Relaxed crystal structures

BiHgSe2Br (C2/m), relaxed in r2SCAN+rVV10:
{"group": "C2/m", "cell": {"a": 14.015, "b": 4.236, "c": 9.252, "beta": 89.12}, "sites": [["Hg", "2a", 0, 0, 0], ["Hg", "2c", 0, 0, 0.5], ["Bi", "4i", 0.7288, 0, 0.2044], ["Se", "4i", 0.0832, 0, 0.2442], ["Se", "4i", 0.6529, 0, 0.9314], ["Br", "4i", 0.6443, 0, 0.5633]]}

PbBiSe2F (Pnma), relaxed in r2SCAN+rVV10:
{"group": "Pnma", "cell": {"a": 11.293, "b": 4.19, "c": 11.082}, "sites": [["Pb", "4c", 0.5029, 0.25, 0.1557], ["Bi", "4c", 0.6654, 0.75, 0.4701], ["F", "4c", 0.5612, 0.75, 0.0579], ["Se", "4c", 0.7399, 0.25, 0.3126], ["Se", "4c", 0.451, 0.75, 0.3648]]}

LuBiSe3 (Pnma), relaxed in r2SCAN+rVV10:
{"group": "Pnma", "cell": {"a": 11.337, "b": 3.902, "c": 11.6}, "sites": [["Bi", "4c", 0.5161, 0.25, 0.1989], ["Lu", "4c", 0.6847, 0.75, 0.4949], ["Se", "4c", 0.6297, 0.75, 0.0521], ["Se", "4c", 0.7228, 0.25, 0.322], ["Se", "4c", 0.4554, 0.75, 0.3832]]}
